Relaxed point defects in Bi2Mg4O9 (P3c1)

Each is one defect in a periodic cell, named by the atoms that it adds and removes. Nearby atoms may have rearranged, and its site needn't be the most stable one. Unless it was free, the lattice is the bulk crystal's, which may come from another functional.

O in place of one Bi atom (Bi15Mg32O73, charge -1, atomic moments summing to 1.7 μB), loosely relaxed in r2SCAN:
120
Lattice="10.6003 0 0 5.3002 9.1802 0 0 0 14.2262" pbc="T T T"
Bi 5.247 0.009 0.104
Bi 7.954 4.584 0.102
Bi 13.28 4.652 0.081
O 1.42 0.241 0.909
O 4.45 1.722 0.946
O 6.9 3.005 0.938
O 4.551 4.441 0.941
O 12.406 6.324 0.923
O 12.436 9.046 0.945
O 10.675 0.26 0.958
O 10.072 1.514 1.03
O 12.2 3.125 0.962
O 9.834 4.364 0.956
O 7.148 6.316 0.957
O 14.643 7.384 0.998
O 9.403 7.674 0.958
Mg 7.926 1.481 1.842
Mg 5.329 6.094 1.84
Mg 10.575 6.118 1.821
Mg 2.657 1.691 1.878
Mg 5.313 3.065 2.455
Mg 10.649 3.133 2.528
Mg 13.214 7.626 2.487
Mg 7.987 7.555 2.561
O 3.411 0.15 3.27
O 8.758 0.129 3.296
O 6.343 1.517 3.315
O 1.046 1.566 3.344
O 3.464 2.93 3.348
O 8.762 2.887 3.274
O 6.126 4.734 3.317
O 11.447 4.764 3.332
O 9.019 6.051 3.316
O 6.1 7.516 3.295
O 11.354 7.519 3.301
O 3.694 6.098 3.359
Mg 0.003 0.001 4.081
Mg 5.272 0.007 4.073
Mg 7.962 4.549 4.095
Mg 2.669 4.588 4.136
Bi 2.647 1.524 4.71
Bi 7.954 1.512 4.683
Bi 5.307 6.117 4.695
Bi 10.613 6.123 4.706
O 4.553 1.378 5.676
O 9.842 1.383 5.69
O 7.14 3.235 5.675
O 12.432 3.241 5.703
O 4.239 4.55 5.711
O 9.539 4.539 5.685
O 7.206 5.981 5.685
O 12.499 5.979 5.709
O 9.765 7.835 5.676
O 15.087 7.83 5.698
O 6.884 9.134 5.692
O 12.184 9.125 5.683
Mg 5.31 3.059 6.651
Mg 10.601 3.056 6.666
Mg 13.258 7.641 6.666
Mg 7.956 7.652 6.668
Bi 2.656 4.582 7.276
Bi 7.958 4.59 7.253
Bi 5.301 9.176 7.271
Bi 10.611 9.179 7.251
O 6.135 1.722 8.017
O 11.433 1.718 8.016
O 3.74 3.003 8.025
O 9.022 3.017 8.036
O 6.056 4.443 8.022
O 11.347 4.451 8.028
O 8.791 6.307 8.02
O 14.08 6.302 8.044
O 6.383 7.599 8.021
O 11.669 7.597 8.021
O 8.713 9.042 8.03
O 13.991 9.037 8.019
Mg 2.646 1.529 8.961
Mg 7.957 1.525 8.968
Mg 5.311 6.127 8.963
Mg 10.601 6.122 8.96
Mg 10.613 3.04 9.623
Mg 5.301 3.062 9.604
Mg 7.92 7.66 9.622
Mg 13.267 7.679 9.618
O 1.907 2.983 10.335
O 1.825 0.163 10.396
O 7.08 0.162 10.353
O 4.247 1.522 10.417
O 9.548 1.511 10.395
O 7.157 2.923 10.425
O 9.79 4.738 10.418
O 4.504 4.752 10.408
O 6.923 6.064 10.359
O 12.196 6.125 10.402
O 4.523 7.532 10.393
O 9.795 7.52 10.42
Mg 5.284 0.014 11.198
Mg 2.67 4.62 11.186
Mg 7.951 4.579 11.198
Mg 10.596 0.015 11.453
Bi 7.944 1.494 11.784
Bi 2.614 1.57 11.774
Bi 10.599 6.127 11.795
Bi 5.331 6.154 11.784
O 11.426 1.483 12.71
O 8.938 0.028 12.756
O 5.997 1.389 12.794
O 3.489 3.285 12.789
O 6.388 4.526 12.803
O 11.659 4.567 12.795
O 8.716 5.981 12.815
O 13.986 6.013 12.768
O 6.108 7.75 12.753
O 11.398 7.837 12.809
O 8.798 3.202 12.855
O 8.931 9.152 12.865
Mg 10.681 2.98 13.722
Mg 7.805 7.648 13.705
Mg 13.329 7.774 13.733
Mg 5.29 3.061 13.759

O in place of one Bi atom (Bi15Mg32O73, charge -3), loosely relaxed in r2SCAN:
120
Lattice="10.6003 0 0 5.3002 9.1802 0 0 0 14.2262" pbc="T T T"
Bi 2.665 4.58 0.129
Bi 7.966 4.59 0.127
Bi 15.872 9.15 0.124
Bi 10.407 9.123 0.563
O 9.524 7.276 0.713
O 4.47 1.887 0.833
O 6.911 3.023 0.931
O 12.191 2.992 0.882
O 9.858 4.403 0.934
O 4.553 4.457 0.942
O 7.078 6.276 0.909
O 14.792 7.603 0.95
O 7.169 8.986 0.896
O 9.807 1.693 0.962
O 12.438 6.27 0.956
O 12.431 9.018 1.017
Mg 2.705 1.461 1.773
Mg 7.976 1.527 1.864
Mg 5.277 6.115 1.87
Mg 10.632 6.054 1.869
Mg 5.346 3.062 2.427
Mg 7.992 7.559 2.375
Mg 10.606 3.102 2.461
O 9.232 9.173 2.5
Mg 13.273 7.65 2.562
O 1.232 1.574 3.205
O 3.241 2.885 3.2
O 8.878 0.166 3.312
O 6.377 1.527 3.28
O 8.765 2.922 3.31
O 6.106 4.731 3.31
O 11.42 4.731 3.326
O 3.683 6.047 3.32
O 9.01 6.068 3.293
O 6.12 7.52 3.293
O 11.39 7.528 3.298
O 2.476 1.884 3.984
Mg 5.136 0.108 4.07
Mg 7.952 4.578 4.117
Mg 0.189 0.061 4.192
Mg 2.601 4.5 4.254
Bi 7.972 1.5 4.704
Bi 5.282 6.137 4.708
Bi 10.62 6.155 4.704
O 9.728 7.846 5.626
O 4.732 1.371 5.677
O 9.861 1.431 5.682
O 7.148 3.244 5.69
O 4.248 4.565 5.696
O 9.529 4.578 5.715
O 7.192 5.977 5.695
O 12.47 6.101 5.717
O 15.007 7.77 5.717
O 6.777 9.016 5.736
O 12.306 9.113 5.712
O 12.347 3.466 5.81
Mg 5.266 3.041 6.637
Mg 10.629 3.072 6.689
Mg 7.938 7.696 6.653
Mg 13.255 7.662 6.714
Bi 5.29 0.083 7.175
Bi 7.948 4.598 7.245
Bi 5.364 9.167 7.218
Bi 13.187 4.575 7.275
O 6.055 4.458 8.044
O 6.148 1.731 8.106
O 11.39 1.717 8.119
O 3.734 3.045 8.111
O 9.012 3.035 8.071
O 8.771 6.31 8.059
O 14.028 6.283 8.088
O 6.367 7.591 8.128
O 11.635 7.687 8.054
O 8.723 9.028 8.079
O 14.072 9.035 8.079
O 11.322 4.486 8.186
Mg 2.649 1.527 8.931
Mg 5.281 6.117 8.944
Mg 7.959 1.525 8.964
Mg 10.589 6.174 8.985
Mg 5.302 3.037 9.564
Mg 10.592 3.082 9.597
Mg 7.942 7.657 9.568
Mg 13.232 7.665 9.597
O 7.152 2.942 10.446
O 4.468 4.729 10.424
O 6.886 6.102 10.434
O 4.485 7.514 10.442
O 1.837 0.136 10.454
O 7.127 0.137 10.458
O 4.272 1.502 10.485
O 9.531 1.533 10.469
O 1.849 2.908 10.459
O 9.791 4.758 10.477
O 12.195 6.137 10.453
O 9.779 7.542 10.49
Mg 10.587 0.004 11.198
Mg 7.949 4.597 11.211
Mg 13.222 4.589 11.198
Mg 10.612 9.178 11.368
Bi 2.659 1.514 11.822
Bi 7.904 1.531 11.829
Bi 5.277 6.105 11.794
Bi 10.601 6.154 11.849
O 11.34 1.371 12.811
O 8.783 3.226 12.835
O 3.482 3.273 12.782
O 6.353 4.541 12.808
O 11.662 4.547 12.819
O 8.64 5.932 12.759
O 13.995 5.998 12.826
O 6.102 7.809 12.795
O 14.289 9.131 12.849
O 3.699 0 12.934
O 6.094 1.36 12.859
O 11.376 7.824 12.873
Mg 5.337 3.037 13.712
Mg 7.922 7.608 13.7
Mg 10.608 3.04 13.767
Mg 13.164 7.672 13.818

O in place of one Bi atom (Bi15Mg32O73, charge -2, atomic moments summing to 0.9 μB), loosely relaxed in r2SCAN:
120
Lattice="10.6003 0 0 5.3002 9.1802 0 0 0 14.2262" pbc="T T T"
Bi 5.257 0.004 0.101
Bi 7.956 4.588 0.102
Bi 13.258 4.649 0.096
O 10.711 0.211 0.687
O 4.447 1.718 0.941
O 6.911 2.998 0.934
O 4.55 4.455 0.937
O 12.366 6.319 0.917
O 12.436 9.05 0.949
O 1.511 0.069 1.013
O 12.207 3.106 0.964
O 9.83 4.36 0.958
O 7.143 6.304 0.964
O 14.691 7.496 1.046
O 9.406 7.681 0.959
O 10.101 1.483 1.071
Mg 8.008 1.466 1.811
Mg 10.557 6.118 1.814
Mg 5.299 6.163 1.815
Mg 2.619 1.608 1.852
Mg 5.31 3.063 2.445
Mg 10.652 3.089 2.507
Mg 7.947 7.602 2.53
Mg 13.237 7.623 2.461
O 3.429 0.147 3.291
O 8.744 0.126 3.325
O 6.346 1.52 3.311
O 3.458 2.922 3.336
O 8.766 2.892 3.28
O 6.123 4.725 3.318
O 11.43 4.75 3.329
O 9.006 6.078 3.309
O 6.107 7.503 3.339
O 11.364 7.516 3.303
O 1.052 1.566 3.378
O 3.685 6.09 3.359
Mg 5.285 0.006 4.07
Mg 2.658 4.576 4.125
Mg 7.962 4.559 4.081
Mg 5.301 9.179 4.051
Bi 2.656 1.525 4.713
Bi 7.949 1.517 4.68
Bi 5.303 6.104 4.694
Bi 10.609 6.123 4.696
O 4.56 1.382 5.685
O 9.837 1.386 5.696
O 7.136 3.239 5.677
O 12.431 3.246 5.712
O 4.233 4.542 5.713
O 9.537 4.542 5.683
O 7.207 5.977 5.694
O 12.495 5.977 5.707
O 9.767 7.832 5.683
O 15.083 7.823 5.702
O 6.887 9.133 5.706
O 12.18 9.124 5.689
Mg 5.308 3.059 6.653
Mg 10.597 3.058 6.664
Mg 13.257 7.639 6.663
Mg 7.955 7.651 6.67
Bi 2.649 4.581 7.275
Bi 7.954 4.596 7.251
Bi 5.299 9.174 7.264
Bi 10.615 9.178 7.253
O 6.136 1.724 8.015
O 11.43 1.718 8.015
O 3.739 3.003 8.024
O 9.019 3.024 8.033
O 6.051 4.446 8.022
O 11.339 4.456 8.032
O 8.791 6.307 8.026
O 14.076 6.298 8.044
O 6.38 7.6 8.024
O 11.67 7.594 8.027
O 8.717 9.042 8.031
O 13.99 9.037 8.016
Mg 2.645 1.529 8.956
Mg 7.957 1.528 8.959
Mg 5.306 6.129 8.964
Mg 10.598 6.124 8.975
Mg 10.615 3.044 9.624
Mg 5.298 3.066 9.6
Mg 7.918 7.658 9.625
Mg 13.26 7.681 9.62
O 7.072 0.171 10.345
O 1.914 2.99 10.324
O 1.827 0.17 10.382
O 4.249 1.525 10.413
O 9.541 1.513 10.38
O 7.156 2.93 10.418
O 9.793 4.743 10.429
O 4.495 4.754 10.412
O 6.919 6.058 10.354
O 12.191 6.13 10.419
O 4.519 7.535 10.388
O 9.793 7.514 10.428
Mg 5.279 0.011 11.201
Mg 7.952 4.583 11.205
Mg 13.261 4.622 11.199
Mg 10.596 0.024 11.438
Bi 7.944 1.5 11.783
Bi 2.612 1.575 11.775
Bi 10.595 6.128 11.826
Bi 5.329 6.159 11.784
O 8.941 0.046 12.742
O 11.429 1.485 12.681
O 6.106 7.759 12.725
O 5.998 1.398 12.787
O 8.792 3.215 12.843
O 3.492 3.294 12.787
O 6.382 4.531 12.8
O 11.65 4.549 12.803
O 8.699 6.011 12.83
O 13.994 6.019 12.792
O 11.415 7.844 12.81
O 8.95 9.157 12.844
Mg 10.657 2.917 13.769
Mg 5.288 3.065 13.764
Mg 7.744 7.74 13.785
Mg 13.404 7.793 13.791

Mg in place of one O atom (Bi16Mg33O71, charge +2), loosely relaxed in r2SCAN:
120
Lattice="10.6003 0 0 5.3002 9.1802 0 0 0 14.2262" pbc="T T T"
Bi 0.015 0.002 0.113
Bi 5.313 0.019 0.146
Bi 2.686 4.586 0.106
Bi 7.974 4.606 0.115
O 9.732 1.733 0.82
O 12.209 2.98 0.828
O 4.569 4.465 0.918
O 9.901 4.489 0.872
O 14.842 7.639 0.946
O 4.498 1.718 0.956
O 6.918 3.047 0.954
O 7.175 6.3 0.966
O 12.445 6.253 0.988
O 9.525 7.667 0.992
O 12.5 9.019 0.959
O 7.179 9.067 0.981
Mg 7.961 1.525 1.82
Mg 5.323 6.138 1.817
Mg 10.58 6.165 1.812
Mg 2.663 1.561 1.912
Mg 10.633 3.035 2.054
Mg 5.28 3.06 2.45
Mg 7.974 7.684 2.512
Mg 13.271 7.687 2.463
O 3.439 2.968 3.246
O 8.8 0.177 3.327
O 6.358 1.501 3.285
O 6.07 4.726 3.324
O 9.039 6.072 3.337
O 3.73 6.181 3.288
O 6.126 7.484 3.304
O 11.408 7.464 3.328
O 3.358 0.221 3.428
O 11.49 1.69 3.362
O 8.817 2.938 3.359
O 11.385 4.511 3.52
Mg 2.745 4.661 3.918
Mg 7.889 4.594 4.048
Mg 5.38 9.158 4.037
Mg 5.242 0.001 4.089
Mg 10.451 2.996 4.448
Bi 7.884 1.465 4.709
Bi 5.304 6.138 4.691
Bi 10.61 6.134 4.739
Bi 2.692 1.659 4.844
O 4.739 1.334 5.693
O 9.846 1.577 5.74
O 7.159 3.237 5.695
O 9.707 4.416 5.748
O 4.166 4.491 5.68
O 7.239 5.934 5.674
O 12.521 5.861 5.706
O 9.786 7.808 5.705
O 15.036 7.813 5.687
O 6.79 9.023 5.677
O 12.237 9.059 5.696
Mg 5.325 3.019 6.659
Mg 7.961 7.644 6.654
Mg 13.275 7.653 6.687
Mg 10.443 3.04 7.102
Bi 5.361 9.129 7.235
Bi 5.334 0.009 7.266
Bi 7.898 4.599 7.278
Bi 2.753 4.68 7.362
O 3.697 2.971 7.985
O 5.998 4.448 8.027
O 8.814 6.276 8.01
O 11.702 7.6 8.032
O 8.722 9.028 8.025
O 14.061 9.071 8.024
O 6.149 1.717 8.079
O 11.445 1.681 8.072
O 11.443 4.426 8.096
O 14.137 6.376 8.084
O 6.415 7.57 8.065
O 8.926 3.107 8.252
Mg 2.659 1.499 8.978
Mg 7.949 1.511 9.01
Mg 5.35 6.135 9.003
Mg 10.621 6.131 8.974
Mg 5.331 3.049 9.636
Mg 7.969 7.649 9.606
Mg 13.279 7.663 9.64
Mg 10.623 3.054 9.818
O 1.87 0.148 10.43
O 7.158 0.142 10.438
O 4.272 1.51 10.415
O 1.9 2.922 10.446
O 4.501 4.745 10.413
O 6.928 6.094 10.428
O 12.223 6.116 10.418
O 4.544 7.515 10.438
O 9.835 7.523 10.413
O 9.562 1.505 10.463
O 7.157 2.907 10.475
O 9.815 4.76 10.45
Mg 5.32 0.004 11.205
Mg 2.673 4.603 11.214
Mg 7.968 4.581 11.21
Mg 5.335 9.173 11.21
Bi 2.691 1.52 11.818
Bi 7.956 1.517 11.837
Bi 5.325 6.118 11.819
Bi 10.623 6.15 11.814
O 6.069 1.392 12.832
O 11.373 1.373 12.771
O 3.518 3.242 12.8
O 8.786 3.265 12.782
O 6.388 4.556 12.817
O 11.709 4.567 12.775
O 8.731 6.008 12.826
O 14.025 5.992 12.813
O 6.154 7.823 12.827
O 11.443 7.832 12.841
O 9.041 9.135 12.827
O 14.327 9.122 12.814
Mg 10.626 3.068 13.615
Mg 5.328 3.067 13.785
Mg 13.263 7.644 13.797
Mg 7.966 7.667 13.812

Mg in place of one O atom (Bi16Mg33O71, charge +4), loosely relaxed in r2SCAN:
120
Lattice="10.6003 0 0 5.3002 9.1802 0 0 0 14.2262" pbc="T T T"
Bi 5.33 0.017 0.187
Bi 10.558 0.04 0.216
Bi 7.941 4.592 0.179
Bi 13.245 4.645 0.196
O 4.414 1.72 0.855
O 9.762 1.775 0.91
O 6.858 3.014 0.911
O 12.192 3.01 0.853
O 4.547 4.468 0.922
O 9.855 4.487 0.898
O 12.393 6.356 0.914
O 14.843 7.586 0.885
O 12.52 9.061 0.919
O 7.124 6.277 1.021
O 9.544 7.683 1.037
O 7.124 9.081 1.037
Mg 2.639 1.569 1.877
Mg 7.942 1.554 1.857
Mg 5.291 6.118 1.879
Mg 10.598 6.138 1.877
Mg 5.299 3.068 2.526
Mg 10.59 3.076 2.514
Mg 13.241 7.659 2.526
Mg 7.949 7.66 2.682
O 3.467 0.178 3.329
O 8.783 0.159 3.284
O 1.048 1.549 3.317
O 6.347 1.507 3.294
O 3.435 2.94 3.295
O 8.724 2.925 3.288
O 6.098 4.741 3.309
O 11.425 4.746 3.289
O 3.693 6.112 3.298
O 9.005 6.099 3.328
O 6.075 7.522 3.335
O 11.394 7.508 3.326
Mg 10.607 0.022 4.092
Mg 7.937 4.582 4.065
Mg 13.251 4.601 4.073
Mg 10.61 9.178 4.094
Bi 7.957 1.52 4.678
Bi 2.652 1.558 4.693
Bi 5.285 6.115 4.69
Bi 10.61 6.104 4.697
O 4.526 1.408 5.723
O 9.845 1.385 5.71
O 7.115 3.213 5.683
O 12.434 3.23 5.734
O 4.236 4.548 5.698
O 9.563 4.495 5.666
O 7.198 5.951 5.657
O 12.492 5.988 5.709
O 15.064 7.817 5.707
O 9.785 7.851 5.66
O 6.87 9.155 5.676
O 12.187 9.153 5.704
Mg 7.947 7.643 6.473
Mg 10.623 3.03 6.682
Mg 5.313 3.067 6.658
Mg 13.238 7.665 6.662
Bi 5.29 0.001 7.216
Bi 7.977 4.536 7.168
Bi 2.668 4.617 7.215
Bi 5.296 9.156 7.216
O 8.918 6.237 7.871
O 6.398 7.576 8.011
O 8.67 9.035 8.048
O 6.082 1.696 8.086
O 9.036 3.014 8.066
O 3.774 3.1 8.075
O 11.421 4.366 8.096
O 6.124 4.471 8.068
O 14.05 6.316 8.068
O 11.645 7.633 8.076
O 14.026 9.023 8.07
O 11.428 1.613 8.159
Mg 2.72 1.641 8.821
Mg 7.941 1.522 8.928
Mg 10.671 6.043 8.888
Mg 5.281 6.133 8.905
Mg 8.073 7.412 9.108
Mg 5.305 3.073 9.528
Mg 13.253 7.68 9.547
Mg 10.558 3.031 9.58
O 7.128 0.149 10.443
O 4.065 1.383 10.425
O 1.836 2.831 10.448
O 7.097 2.926 10.427
O 4.517 4.762 10.4
O 9.784 4.765 10.436
O 12.173 6.149 10.406
O 4.542 7.536 10.434
O 9.5 1.541 10.465
O 7.017 6.28 10.502
O 9.594 7.531 10.512
Mg 13.246 4.627 11.143
Mg 7.93 4.548 11.173
Mg 10.599 9.158 11.172
Mg 10.325 0.021 11.357
Mg 8.008 7.502 11.69
Bi 7.868 1.567 11.821
Bi 5.24 6.109 11.827
Bi 10.649 6.078 11.834
Bi 2.706 1.716 11.99
O 11.35 1.348 12.73
O 6.252 7.845 12.709
O 5.939 1.383 12.777
O 8.742 3.292 12.793
O 3.558 3.374 12.785
O 11.707 4.516 12.783
O 6.39 4.6 12.786
O 13.96 6.02 12.793
O 11.364 7.857 12.788
O 8.794 9.061 12.76
O 8.989 0 12.862
O 8.735 6.111 12.88
Mg 5.316 3.098 13.804
Mg 10.579 3.088 13.767
Mg 13.227 7.676 13.781
Mg 7.924 7.689 14.158

Mg in place of one O atom (Bi16Mg33O71, charge +3, atomic moments summing to 0.8 μB), loosely relaxed in r2SCAN:
120
Lattice="10.6003 0 0 5.3002 9.1802 0 0 0 14.2262" pbc="T T T"
Bi 5.319 0.016 0.137
Bi 2.683 4.589 0.101
Bi 7.977 4.607 0.114
Bi 5.31 9.178 0.108
O 9.755 1.728 0.851
O 12.219 2.983 0.853
O 4.551 4.448 0.949
O 9.905 4.49 0.877
O 4.513 1.723 0.955
O 6.925 3.049 0.959
O 7.174 6.297 0.967
O 12.45 6.252 0.989
O 14.843 7.637 0.952
O 9.528 7.661 0.974
O 12.498 9.017 0.965
O 7.172 9.056 0.977
Mg 2.688 1.536 1.826
Mg 7.968 1.522 1.817
Mg 5.323 6.133 1.818
Mg 10.585 6.174 1.798
Mg 10.64 3.056 2.07
Mg 5.31 3.057 2.441
Mg 7.972 7.643 2.475
Mg 13.278 7.679 2.455
O 3.425 0.172 3.34
O 8.789 0.176 3.337
O 6.357 1.504 3.29
O 3.428 2.948 3.276
O 6.072 4.721 3.33
O 9.051 6.059 3.333
O 3.737 6.182 3.3
O 11.427 7.433 3.328
O 6.14 7.485 3.322
O 11.515 1.667 3.417
O 8.827 2.933 3.366
O 11.4 4.481 3.555
Mg 2.745 4.674 3.955
Mg 7.894 4.594 4.051
Mg 5.34 9.13 4.055
Mg 10.599 9.14 4.068
Mg 10.44 2.997 4.47
Bi 7.88 1.477 4.714
Bi 5.311 6.129 4.696
Bi 10.609 6.121 4.746
Bi 2.734 1.512 4.751
O 4.698 1.338 5.679
O 7.147 3.241 5.694
O 4.147 4.497 5.681
O 7.238 5.942 5.677
O 12.519 5.868 5.719
O 9.785 7.815 5.695
O 15.07 7.845 5.688
O 6.826 9.069 5.674
O 12.208 9.074 5.691
O 9.85 1.575 5.754
O 9.691 4.416 5.756
Mg 5.304 3.03 6.652
Mg 7.971 7.639 6.666
Mg 13.276 7.67 6.674
Mg 10.425 3.057 7.119
Bi 7.881 4.602 7.288
Bi 5.342 9.145 7.264
Bi 10.629 9.175 7.282
Bi 2.753 4.71 7.391
O 3.667 2.97 7.949
O 5.977 4.454 8.021
O 8.805 6.279 8.013
O 6.414 7.586 8.047
O 11.705 7.591 8.029
O 8.715 9.034 8.017
O 14.036 9.087 8.017
O 6.131 1.722 8.059
O 11.454 1.695 8.053
O 11.44 4.436 8.097
O 14.149 6.41 8.078
O 8.911 3.114 8.261
Mg 2.659 1.506 8.978
Mg 7.931 1.521 9.014
Mg 5.352 6.147 9.005
Mg 10.613 6.134 8.981
Mg 5.326 3.057 9.642
Mg 7.97 7.655 9.619
Mg 13.276 7.669 9.649
Mg 10.619 3.062 9.84
O 7.15 0.15 10.434
O 1.865 0.154 10.422
O 4.268 1.515 10.407
O 1.9 2.927 10.442
O 4.493 4.753 10.403
O 6.924 6.096 10.42
O 12.222 6.117 10.417
O 4.544 7.522 10.435
O 9.834 7.528 10.413
O 9.559 1.506 10.459
O 7.15 2.912 10.476
O 9.812 4.766 10.453
Mg 5.316 0.009 11.203
Mg 2.671 4.606 11.215
Mg 7.966 4.586 11.21
Mg 5.333 9.177 11.212
Bi 2.689 1.524 11.813
Bi 7.955 1.52 11.835
Bi 5.323 6.121 11.814
Bi 10.622 6.154 11.815
O 6.069 1.394 12.832
O 11.375 1.376 12.777
O 3.517 3.243 12.804
O 8.786 3.261 12.789
O 6.382 4.563 12.823
O 11.707 4.565 12.778
O 8.729 6.005 12.823
O 14.028 5.992 12.815
O 6.151 7.825 12.823
O 11.448 7.835 12.836
O 9.039 9.142 12.826
O 14.325 9.128 12.817
Mg 10.626 3.066 13.625
Mg 5.33 3.071 13.784
Mg 13.265 7.645 13.796
Mg 7.965 7.665 13.797

Mg in place of one O atom (Bi16Mg33O71, charge +1, atomic moments summing to 0.9 μB), loosely relaxed in r2SCAN:
120
Lattice="10.6003 0 0 5.3002 9.1802 0 0 0 14.2262" pbc="T T T"
Bi 0.015 0.004 0.113
Bi 2.684 4.587 0.111
Bi 7.968 4.61 0.122
Bi 5.312 0.023 0.154
O 9.734 1.737 0.821
O 12.207 2.979 0.827
O 6.918 3.041 0.947
O 4.573 4.469 0.909
O 9.898 4.491 0.87
O 14.841 7.641 0.94
O 4.497 1.724 0.96
O 7.171 6.31 0.961
O 12.439 6.26 0.975
O 9.52 7.669 0.987
O 12.506 9.027 0.952
O 7.178 9.073 0.982
Mg 7.966 1.53 1.828
Mg 5.324 6.14 1.823
Mg 10.579 6.171 1.81
Mg 2.659 1.567 1.925
Mg 10.636 3.041 2.061
Mg 5.284 3.072 2.459
Mg 7.973 7.685 2.519
Mg 13.269 7.687 2.466
O 3.438 2.979 3.243
O 8.8 0.18 3.323
O 6.364 1.506 3.28
O 6.103 4.738 3.286
O 9.046 6.075 3.329
O 3.736 6.182 3.266
O 6.127 7.485 3.302
O 11.393 7.486 3.291
O 3.362 0.224 3.42
O 11.49 1.686 3.356
O 8.821 2.937 3.356
O 11.388 4.511 3.502
Mg 2.751 4.675 3.946
Mg 5.38 9.154 4.041
Mg 5.243 0.007 4.082
Mg 7.901 4.596 4.052
Mg 10.458 3.002 4.447
Bi 7.886 1.465 4.716
Bi 5.308 6.116 4.69
Bi 10.628 6.15 4.733
Bi 2.702 1.658 4.849
O 4.222 4.518 5.644
O 4.76 1.343 5.68
O 9.853 1.581 5.737
O 7.16 3.239 5.684
O 9.709 4.417 5.742
O 7.265 5.935 5.667
O 12.497 5.907 5.657
O 9.778 7.822 5.695
O 15.037 7.817 5.679
O 6.793 9.01 5.67
O 12.249 9.047 5.693
Mg 5.324 3.034 6.663
Mg 7.964 7.642 6.653
Mg 13.278 7.612 6.69
Mg 10.439 3.046 7.112
Bi 5.36 9.116 7.224
Bi 5.333 0.011 7.256
Bi 7.91 4.603 7.272
Bi 2.699 4.608 7.376
O 3.78 2.916 8.045
O 6.019 4.448 8.033
O 8.805 6.283 8.024
O 11.693 7.603 8.039
O 8.726 9.02 8.026
O 14.064 9.064 8.023
O 6.184 1.7 8.066
O 11.455 1.671 8.057
O 14.107 6.345 8.104
O 6.41 7.564 8.066
O 8.905 3.09 8.244
O 11.338 4.415 8.192
Mg 2.677 1.492 8.972
Mg 7.956 1.497 9.006
Mg 5.325 6.126 8.986
Mg 10.608 6.136 8.983
Mg 5.317 3.037 9.607
Mg 7.964 7.645 9.596
Mg 13.282 7.644 9.617
Mg 10.625 3.088 9.797
O 1.871 0.145 10.43
O 7.168 0.132 10.443
O 4.281 1.498 10.436
O 4.502 4.738 10.426
O 6.923 6.095 10.429
O 12.214 6.123 10.44
O 4.541 7.519 10.441
O 9.825 7.526 10.427
O 9.569 1.522 10.464
O 1.899 2.919 10.452
O 7.145 2.902 10.477
O 9.793 4.762 10.485
Mg 0.034 -0.001 11.203
Mg 2.669 4.604 11.214
Mg 7.95 4.579 11.215
Mg 10.629 9.177 11.212
Bi 2.694 1.519 11.815
Bi 7.958 1.519 11.832
Bi 5.322 6.121 11.81
Bi 10.613 6.151 11.824
O 6.071 1.391 12.835
O 11.372 1.374 12.773
O 3.516 3.243 12.805
O 8.78 3.266 12.79
O 6.386 4.56 12.82
O 11.707 4.567 12.783
O 8.724 6.013 12.839
O 14.024 5.994 12.816
O 6.153 7.826 12.827
O 11.439 7.836 12.847
O 9.037 9.137 12.837
O 14.329 9.126 12.813
Mg 10.623 3.07 13.615
Mg 5.327 3.068 13.783
Mg 13.262 7.647 13.794
Mg 7.962 7.671 13.815
